Relaxed structures from a DFT study of Pt(MeCp)Me3 adsorbed on Ir(111), with a quarter layer of O in fcc hollows (2×2)

They can include metastable forms and reference structures, such as a clean host or a free molecule. Learned potentials proposed many of the starting structures, and made any amorphous part.

A slab (C9H16Ir64O4Pt), relaxed in r2SCAN+rVV10 with the first 32 atoms held:
94
Lattice="10.8437 0 0 -5.4218 9.3909 0 0 0 29" pbc="T T F"
Ir 0 1.565 5
Ir 2.711 1.565 5
Ir 5.422 1.565 5
Ir 8.133 1.565 5
Ir -1.355 3.913 5
Ir 1.355 3.913 5
Ir 4.066 3.913 5
Ir 6.777 3.913 5
Ir -2.711 6.261 5
Ir 0 6.261 5
Ir 2.711 6.261 5
Ir 5.422 6.261 5
Ir -4.066 8.608 5
Ir -1.355 8.608 5
Ir 1.355 8.608 5
Ir 4.066 8.608 5
Ir 1.355 0.783 7.213
Ir 4.066 0.783 7.213
Ir 6.777 0.783 7.213
Ir 9.488 0.783 7.213
Ir 0 3.13 7.213
Ir 2.711 3.13 7.213
Ir 5.422 3.13 7.213
Ir 8.133 3.13 7.213
Ir -1.355 5.478 7.213
Ir 1.355 5.478 7.213
Ir 4.066 5.478 7.213
Ir 6.777 5.478 7.213
Ir -2.711 7.826 7.213
Ir 0 7.826 7.213
Ir 2.711 7.826 7.213
Ir 5.422 7.826 7.213
Ir -1.349 2.348 9.384
Ir 1.36 2.341 9.397
Ir 6.781 2.346 9.4
Ir 4.069 2.35 9.38
Ir -2.703 4.692 9.377
Ir 0.001 4.692 9.383
Ir 2.717 4.692 9.379
Ir 5.421 4.693 9.38
Ir -1.356 7.043 9.4
Ir 1.359 7.044 9.383
Ir 4.074 7.042 9.398
Ir -4.062 7.052 9.4
Ir -5.409 9.383 9.399
Ir -2.717 9.383 9.4
Ir 0.007 9.386 9.376
Ir 2.714 9.385 9.384
Ir 0.056 1.612 11.621
Ir 2.667 1.607 11.606
Ir 5.474 1.597 11.632
Ir 8.061 1.607 11.632
Ir -1.354 3.911 11.559
Ir 1.358 3.857 11.632
Ir 4.068 3.912 11.561
Ir 6.776 3.854 11.633
Ir -2.649 6.278 11.618
Ir -0.049 6.288 11.637
Ir 2.759 6.287 11.632
Ir 5.363 6.28 11.61
Ir -1.339 8.545 11.617
Ir 4.053 8.536 11.622
Ir 1.357 8.609 11.558
Ir -4.066 8.608 11.682
O 9.471 0.792 12.822
O 4.071 0.78 12.85
O 1.357 5.477 12.856
O 6.779 5.479 12.853
H -3.029 8.013 13.926
C -3.971 8.574 13.944
H 2.21 1.283 14.349
H 5.42 6.898 14.404
C 1.433 0.548 14.5
C 5.677 7.94 14.524
H -0.996 2.475 14.933
C 0.226 0.772 15.17
C 4.929 8.904 15.197
H 3.949 8.759 15.63
C -0.287 2.074 15.666
H 0.518 2.8 15.781
H -1.357 8.957 16.184
H -3.047 6.131 16.404
Pt -3.904 8.576 16.369
H -0.816 1.967 16.615
C -2.037 9.116 17.025
C -3.589 6.706 17.159
H 3.386 0.782 17.294
H 6.293 6.229 17.353
H -1.711 8.522 17.877
H -3.006 6.737 18.079
C -4.531 9.093 18.245
H 0.789 0.788 18.265
H 5.35 8.612 18.419
H -3.813 8.774 18.997

A slab (C9H16Ir64O4Pt), relaxed in r2SCAN+rVV10 with the first 32 atoms held:
94
Lattice="10.8437 0 0 -5.4218 9.3909 0 0 0 29" pbc="T T F"
Ir 0 1.565 5
Ir 2.711 1.565 5
Ir 5.422 1.565 5
Ir 8.133 1.565 5
Ir -1.355 3.913 5
Ir 1.355 3.913 5
Ir 4.066 3.913 5
Ir 6.777 3.913 5
Ir -2.711 6.261 5
Ir 0 6.261 5
Ir 2.711 6.261 5
Ir 5.422 6.261 5
Ir -4.066 8.608 5
Ir -1.355 8.608 5
Ir 1.355 8.608 5
Ir 4.066 8.608 5
Ir 1.355 0.783 7.213
Ir 4.066 0.783 7.213
Ir 6.777 0.783 7.213
Ir 9.488 0.783 7.213
Ir 0 3.13 7.213
Ir 2.711 3.13 7.213
Ir 5.422 3.13 7.213
Ir 8.133 3.13 7.213
Ir -1.355 5.478 7.213
Ir 1.355 5.478 7.213
Ir 4.066 5.478 7.213
Ir 6.777 5.478 7.213
Ir -2.711 7.826 7.213
Ir 0 7.826 7.213
Ir 2.711 7.826 7.213
Ir 5.422 7.826 7.213
Ir -1.354 2.346 9.384
Ir 4.075 2.346 9.389
Ir 6.782 2.34 9.403
Ir 1.36 2.351 9.413
Ir -2.706 4.69 9.379
Ir -0.001 4.692 9.378
Ir 2.719 4.692 9.374
Ir 5.423 4.691 9.385
Ir -4.062 7.044 9.382
Ir -1.343 7.039 9.407
Ir 4.063 7.042 9.406
Ir 1.359 7.057 9.395
Ir -5.416 9.386 9.376
Ir -2.705 9.384 9.386
Ir 0.012 9.385 9.399
Ir 2.704 9.383 9.403
Ir 0.05 1.59 11.635
Ir 2.647 1.599 11.643
Ir 5.475 1.605 11.636
Ir 8.085 1.602 11.618
Ir -1.35 3.912 11.564
Ir 1.354 3.854 11.617
Ir 4.063 3.913 11.562
Ir 6.779 3.859 11.635
Ir -2.669 6.284 11.629
Ir -0.05 6.271 11.574
Ir 2.768 6.276 11.592
Ir 5.377 6.287 11.637
Ir -4.066 8.607 11.559
Ir -1.37 8.55 11.62
Ir 4.083 8.552 11.619
Ir 1.356 8.596 11.692
O 4.049 0.791 12.842
O 9.496 0.78 12.855
O 1.362 5.492 12.919
O 6.776 5.479 12.863
H 2.374 7.931 13.926
C 1.404 8.479 13.856
H -0.382 7.01 14.011
H 3.373 4.279 14.292
H 7.722 1.063 14.448
C 6.889 0.381 14.542
C 0.191 7.826 14.456
H 0.934 3.61 14.837
H 4.19 5.758 14.885
Pt 1.641 6.069 15.001
C 3.396 5.035 15.087
C 5.792 0.556 15.345
C -0.409 8.749 15.285
C 0.823 4.34 15.643
H 4.501 2.211 15.669
H -0.231 4.567 15.814
H -1.369 8.614 15.77
H 6.197 2.545 16.021
C 5.417 1.787 16.092
H 3.551 4.561 16.056
H 1.293 3.983 16.558
H 2.16 7.805 16.819
C 1.892 6.746 16.89
H 5.223 1.58 17.147
H 2.677 6.202 17.417
H 0.954 6.654 17.441

A slab (C9H16Ir64O4Pt), relaxed in r2SCAN+rVV10 with the first 32 atoms held:
94
Lattice="10.8437 0 0 -5.4218 9.3909 0 0 0 29" pbc="T T F"
Ir 0 1.565 5
Ir 2.711 1.565 5
Ir 5.422 1.565 5
Ir 8.133 1.565 5
Ir -1.355 3.913 5
Ir 1.355 3.913 5
Ir 4.066 3.913 5
Ir 6.777 3.913 5
Ir -2.711 6.261 5
Ir 0 6.261 5
Ir 2.711 6.261 5
Ir 5.422 6.261 5
Ir -4.066 8.608 5
Ir -1.355 8.608 5
Ir 1.355 8.608 5
Ir 4.066 8.608 5
Ir 1.355 0.783 7.213
Ir 4.066 0.783 7.213
Ir 6.777 0.783 7.213
Ir 9.488 0.783 7.213
Ir 0 3.13 7.213
Ir 2.711 3.13 7.213
Ir 5.422 3.13 7.213
Ir 8.133 3.13 7.213
Ir -1.355 5.478 7.213
Ir 1.355 5.478 7.213
Ir 4.066 5.478 7.213
Ir 6.777 5.478 7.213
Ir -2.711 7.826 7.213
Ir 0 7.826 7.213
Ir 2.711 7.826 7.213
Ir 5.422 7.826 7.213
Ir 1.361 2.344 9.4
Ir 4.072 2.349 9.382
Ir 6.781 2.342 9.4
Ir -1.352 2.35 9.379
Ir -2.704 4.691 9.38
Ir 0 4.693 9.382
Ir 2.718 4.694 9.38
Ir 5.423 4.692 9.382
Ir -4.063 7.043 9.382
Ir -1.349 7.043 9.398
Ir 4.066 7.043 9.398
Ir 1.358 7.054 9.406
Ir -5.416 9.385 9.377
Ir -2.708 9.385 9.383
Ir 0.013 9.385 9.395
Ir 2.704 9.385 9.399
Ir 0.054 1.592 11.633
Ir 2.655 1.595 11.634
Ir 5.473 1.613 11.621
Ir 8.084 1.612 11.617
Ir 1.357 3.835 11.63
Ir -1.352 3.912 11.561
Ir 4.067 3.913 11.559
Ir 6.778 3.86 11.632
Ir -2.662 6.287 11.632
Ir -0.066 6.285 11.62
Ir 2.775 6.282 11.619
Ir 5.372 6.291 11.635
Ir -1.368 8.544 11.614
Ir -4.064 8.607 11.558
Ir 4.083 8.553 11.605
Ir 1.36 8.606 11.681
O 4.069 0.786 12.847
O 1.351 5.458 12.828
O 9.486 0.79 12.851
O 6.777 5.48 12.857
H 6.842 0.413 13.915
C 1.395 8.707 13.938
H 3.581 8.237 14.331
H -0.793 8.371 14.418
C 0.227 8.036 14.533
C 2.546 7.971 14.493
H 2.891 4.895 14.961
C 2.1 6.838 15.179
C 0.651 6.898 15.216
C 2.934 5.718 15.683
H 0.011 6.151 15.664
H 3.977 6.015 15.789
H 8.58 1.33 16.119
H 5.297 1.451 16.39
Pt 1.459 8.792 16.359
H 2.569 5.339 16.64
C 8.348 0.694 16.977
C 5.483 0.685 17.147
H 4.56 0.137 17.343
H 9.238 0.13 17.258
H 8.027 1.311 17.815
H 5.827 1.159 18.066
C 1.578 8.013 18.246
H 2.43 7.333 18.262
H 0.652 7.475 18.445
H 1.718 8.8 18.983

A slab (C9H16Ir64O4Pt), relaxed in r2SCAN+rVV10 with the first 32 atoms held:
94
Lattice="10.8437 0 0 -5.4218 9.3909 0 0 0 29" pbc="T T F"
Ir 0 1.565 5
Ir 2.711 1.565 5
Ir 5.422 1.565 5
Ir 8.133 1.565 5
Ir -1.355 3.913 5
Ir 1.355 3.913 5
Ir 4.066 3.913 5
Ir 6.777 3.913 5
Ir -2.711 6.261 5
Ir 0 6.261 5
Ir 2.711 6.261 5
Ir 5.422 6.261 5
Ir -4.066 8.608 5
Ir -1.355 8.608 5
Ir 1.355 8.608 5
Ir 4.066 8.608 5
Ir 1.355 0.783 7.213
Ir 4.066 0.783 7.213
Ir 6.777 0.783 7.213
Ir 9.488 0.783 7.213
Ir 0 3.13 7.213
Ir 2.711 3.13 7.213
Ir 5.422 3.13 7.213
Ir 8.133 3.13 7.213
Ir -1.355 5.478 7.213
Ir 1.355 5.478 7.213
Ir 4.066 5.478 7.213
Ir 6.777 5.478 7.213
Ir -2.711 7.826 7.213
Ir 0 7.826 7.213
Ir 2.711 7.826 7.213
Ir 5.422 7.826 7.213
Ir 1.36 2.345 9.4
Ir 4.072 2.349 9.382
Ir 6.781 2.343 9.399
Ir -1.352 2.35 9.38
Ir -2.703 4.691 9.38
Ir -0.001 4.691 9.38
Ir 2.719 4.691 9.376
Ir 5.423 4.692 9.382
Ir -4.062 7.045 9.381
Ir -1.35 7.042 9.397
Ir 1.359 7.046 9.393
Ir 4.068 7.043 9.397
Ir -5.415 9.386 9.378
Ir -2.709 9.386 9.382
Ir 0.01 9.384 9.393
Ir 2.707 9.384 9.402
Ir 0.058 1.596 11.634
Ir 2.652 1.599 11.635
Ir 5.475 1.61 11.625
Ir 8.08 1.609 11.623
Ir 1.357 3.842 11.63
Ir -1.352 3.912 11.561
Ir 4.067 3.912 11.56
Ir 6.778 3.853 11.633
Ir -2.662 6.289 11.633
Ir -0.072 6.285 11.621
Ir 2.779 6.284 11.615
Ir 5.372 6.291 11.634
Ir -1.37 8.538 11.627
Ir 4.08 8.542 11.627
Ir -4.065 8.608 11.559
Ir 1.357 8.609 11.626
O 4.066 0.781 12.839
O 9.489 0.781 12.843
O 1.354 5.479 12.827
O 6.777 5.477 12.85
H 1.372 8.063 13.424
H 7.652 0.118 14.219
H 5.851 0.012 14.279
H 3.66 5.846 14.31
C 1.365 8.853 14.261
H -0.875 7.513 14.726
H 1.709 4.01 14.84
H -0.184 5.874 14.77
C 3.398 6.149 15.314
C -0.32 6.798 15.336
H 4.537 8.066 15.564
Pt 1.557 7.516 15.816
C 1.881 4.134 15.91
C 3.876 7.324 15.987
H 2.512 3.307 16.244
C 2.547 5.434 16.196
H -0.879 6.599 16.252
H 0.923 4.055 16.427
H -0.447 9.175 16.391
H 6.526 0.477 16.918
C 0.507 8.956 16.867
C 3.319 7.337 17.283
C 2.468 6.185 17.415
H 0.328 8.574 17.873
H 3.47 8.098 18.034
H 1.923 5.893 18.299

A slab (C9H16Ir64O4Pt), relaxed in rev-vdW-DF2 with the first 32 atoms held:
94
Lattice="10.9141 0 0 -5.4571 9.4519 0 0 0 29.1885" pbc="T T F"
Ir 0 1.575 5.033
Ir 2.729 1.575 5.033
Ir 5.457 1.575 5.033
Ir 8.186 1.575 5.033
Ir -1.364 3.938 5.033
Ir 1.364 3.938 5.033
Ir 4.092 3.938 5.033
Ir 6.821 3.938 5.033
Ir -2.729 6.302 5.033
Ir 0 6.302 5.033
Ir 2.729 6.302 5.033
Ir 5.457 6.302 5.033
Ir -4.092 8.664 5.033
Ir -1.364 8.664 5.033
Ir 1.364 8.664 5.033
Ir 4.092 8.664 5.033
Ir 1.364 0.788 7.26
Ir 4.092 0.788 7.26
Ir 6.821 0.788 7.26
Ir 9.55 0.788 7.26
Ir 0 3.15 7.26
Ir 2.729 3.15 7.26
Ir 5.457 3.15 7.26
Ir 8.186 3.15 7.26
Ir -1.364 5.514 7.26
Ir 1.364 5.514 7.26
Ir 4.092 5.514 7.26
Ir 6.821 5.514 7.26
Ir -2.729 7.877 7.26
Ir 0 7.877 7.26
Ir 2.729 7.877 7.26
Ir 5.457 7.877 7.26
Ir -1.361 2.365 9.441
Ir 4.097 2.364 9.443
Ir -2.723 4.723 9.441
Ir 0 4.724 9.443
Ir 2.734 4.726 9.441
Ir 5.458 4.723 9.444
Ir -4.09 7.089 9.444
Ir -5.453 9.447 9.438
Ir -2.726 9.447 9.444
Ir 1.369 2.36 9.468
Ir 6.825 2.358 9.467
Ir -1.358 7.089 9.466
Ir 1.366 7.1 9.467
Ir 4.092 7.089 9.466
Ir 0.012 9.447 9.456
Ir 2.721 9.447 9.461
Ir -1.362 3.937 11.635
Ir 4.093 3.938 11.634
Ir -4.091 8.664 11.633
Ir 0.051 1.602 11.705
Ir 2.678 1.603 11.707
Ir 5.502 1.621 11.694
Ir 8.141 1.619 11.691
Ir 1.365 3.868 11.703
Ir 6.822 3.89 11.705
Ir -2.684 6.326 11.704
Ir -0.059 6.321 11.692
Ir 2.786 6.319 11.691
Ir 5.412 6.329 11.708
Ir -1.378 8.607 11.685
Ir 4.109 8.613 11.678
Ir 1.368 8.66 11.754
O 4.095 0.791 12.942
O 9.55 0.797 12.943
O 1.363 5.493 12.926
O 6.822 5.516 12.95
H 6.84 0.41 13.985
C 1.39 8.759 14.031
H 3.596 8.358 14.435
H -0.801 8.365 14.507
C 0.235 8.061 14.631
C 2.562 8.061 14.598
H 2.987 4.977 15.125
C 0.692 6.938 15.332
C 2.146 6.919 15.301
C 3.015 5.829 15.826
H 0.066 6.174 15.792
H 4.06 6.157 15.913
H 8.541 1.421 16.218
H 5.238 1.432 16.43
Pt 1.439 8.875 16.457
H 2.669 5.465 16.805
C 8.337 0.764 17.078
C 5.455 0.694 17.218
H 9.254 0.219 17.345
H 4.545 0.121 17.442
H 8.003 1.365 17.933
H 5.794 1.214 18.123
H 2.443 7.477 18.413
C 1.555 8.123 18.371
H 0.643 7.542 18.557
H 1.643 8.931 19.106

A slab (C9H16Ir64O4Pt), relaxed in vdW-DF2 with the first 32 atoms held:
94
Lattice="11.2731 0 0 -5.6365 9.7628 0 0 0 30.1484" pbc="T T F"
Ir 0 1.627 5.198
Ir 2.818 1.627 5.198
Ir 5.637 1.627 5.198
Ir 8.455 1.627 5.198
Ir -1.409 4.068 5.198
Ir 1.409 4.068 5.198
Ir 4.227 4.068 5.198
Ir 7.045 4.068 5.198
Ir -2.818 6.509 5.198
Ir 0 6.509 5.198
Ir 2.818 6.509 5.198
Ir 5.637 6.509 5.198
Ir -4.227 8.949 5.198
Ir -1.409 8.949 5.198
Ir 1.409 8.949 5.198
Ir 4.227 8.949 5.198
Ir 1.409 0.814 7.499
Ir 4.227 0.814 7.499
Ir 7.045 0.814 7.499
Ir 9.864 0.814 7.499
Ir 0 3.254 7.499
Ir 2.818 3.254 7.499
Ir 5.637 3.254 7.499
Ir 8.455 3.254 7.499
Ir -1.409 5.695 7.499
Ir 1.409 5.695 7.499
Ir 4.227 5.695 7.499
Ir 7.045 5.695 7.499
Ir -2.818 8.136 7.499
Ir 0 8.136 7.499
Ir 2.818 8.136 7.499
Ir 5.637 8.136 7.499
Ir -1.407 2.442 9.743
Ir 4.23 2.442 9.745
Ir -2.811 4.877 9.741
Ir 0 4.879 9.744
Ir 2.825 4.878 9.74
Ir 5.637 4.879 9.745
Ir -4.225 7.321 9.743
Ir -5.63 9.757 9.738
Ir -2.817 9.76 9.744
Ir 1.41 2.438 9.771
Ir 7.046 2.439 9.767
Ir -1.408 7.323 9.764
Ir 1.41 7.328 9.762
Ir 4.226 7.323 9.764
Ir 0.011 9.758 9.751
Ir 2.814 9.76 9.758
Ir -1.404 4.067 12.005
Ir 4.227 4.067 12.005
Ir -4.224 8.947 12.004
Ir 0.091 1.673 12.115
Ir 2.72 1.678 12.116
Ir 5.726 1.693 12.104
Ir 8.36 1.698 12.101
Ir 1.408 3.945 12.11
Ir 7.045 3.974 12.112
Ir -2.736 6.557 12.113
Ir -0.113 6.564 12.1
Ir 2.923 6.561 12.096
Ir 5.547 6.562 12.115
Ir -1.422 8.842 12.095
Ir 4.243 8.846 12.091
Ir 1.413 8.948 12.066
O 1.407 5.689 13.219
O 4.232 0.812 13.255
O 9.855 0.813 13.256
O 7.043 5.697 13.272
H 7.187 0.411 14.682
C 1.498 9.13 14.947
H 3.663 8.556 15.201
H -0.705 8.782 15.209
C 2.623 8.299 15.333
C 0.303 8.416 15.328
H 2.893 5.123 15.443
C 2.132 7.079 15.859
C 0.685 7.164 15.87
C 2.944 5.873 16.24
H 0.016 6.371 16.17
H 3.994 6.133 16.389
H 2.567 5.406 17.154
Pt 1.485 8.89 17.447
H 8.454 1.409 17.51
H 5.36 1.049 17.941
C 8.462 0.572 18.209
H 9.457 0.13 18.254
C 5.584 0.133 18.489
H -0.928 9.245 18.506
H 2.825 7.3 19.088
H 8.159 0.91 19.198
C 1.865 7.799 19.216
H 1.063 7.069 19.325
H 5.887 0.375 19.506
H 1.895 8.459 20.079
